Cubic Sr3AlO from first principles

Sr3AlO was built from Ca3AlO (Pm-3m; itself a constructed crystal) by replacing Ca by Sr.

Method
Our DFT code relaxed the cell in r2SCAN, with our DFT code's soft PAW datasets, plane waves to 500 eV, Gaussian smearing of 0.1 eV. A copy was also relaxed with the hybrid HSE06 (our DFT code).

Computing times, on virtual CPUs of a shared AMD EPYC server
Method | k-points | One run
r2SCAN (our DFT code) | 8×8×8 | 22 s on 1 CPU
TM (VASP) | 8×8×8 | not given
LAK (VASP) | 8×8×8 | not given
HSE06 (our DFT code) | 7×7×7 | 32 s on 4 CPUs
One run is the wall time to compute the 5-atom cell from scratch, at fixed geometry with those k-points, plus any analysis of its bands, orbitals and charges, which differs between methods.

The plasma energy is the unscreened one, from the bands' slopes on the Fermi surface, which was sampled on a fine grid of its own, and not on the k-mesh. It is not the plasmon's energy, which is shifted by transitions between bands. Among metals that have been measured, Drude fits to optical data mostly come within 10% of such values for simple and noble metals. They are up to about 40% lower for transition metals and their compounds, and lower still for strongly correlated ones. The product ρλ of resistivity and mean free path follows from the Fermi surface alone, which was sampled on a fine grid of its own, and not on the k-mesh. It assumes one mean free path λ for all electrons, and gives neither ρ nor λ by itself. The smaller it is, the less resistivity a thin film's or wire's surfaces add. As a guide to real films it is rough: among metals that have been measured, fits to resistivity against thickness match it for some, and are larger for most, at times tenfold. HSE06 tends to make a metal's bands too wide and its moments too large, so a GGA is often nearer to measurement.

Structure
data_Sr3AlO
_symmetry_space_group_name_H-M 'Pm-3m'
_symmetry_Int_Tables_number 221
_cell_length_a 5.167
_cell_length_b 5.167
_cell_length_c 5.167
_cell_angle_alpha 90
_cell_angle_beta 90
_cell_angle_gamma 90
loop_
_atom_site_label
_atom_site_fract_x
_atom_site_fract_y
_atom_site_fract_z
O1 0.5 0.5 0.5
Al1 0 0 0
Sr1 0 0.5 0.5

Properties
Property | r2SCAN | HSE06
Formation energy (eV/atom) | −1.272 | −1.151
Volume per atom (Å³) | 27.60 | 27.70
Drude plasma energy (mean over directions), in eV | 3.00 | n/a
Resistivity times mean free path, ρλ (mean over directions), in 10⁻¹⁶ Ω m² | 21.4 | n/a

It has no band gap in r2SCAN, and the states at the Fermi level are mainly Al p. It has none in HSE06 either.

Stability
At 0 K, PBEsol in our DFT code finds an imaginary vibration in a supercell of 1080 atoms, which may only come from too few k-points, though local-orbital vdW-DF-C09 in the program SIESTA finds no imaginary vibration at the zone centre.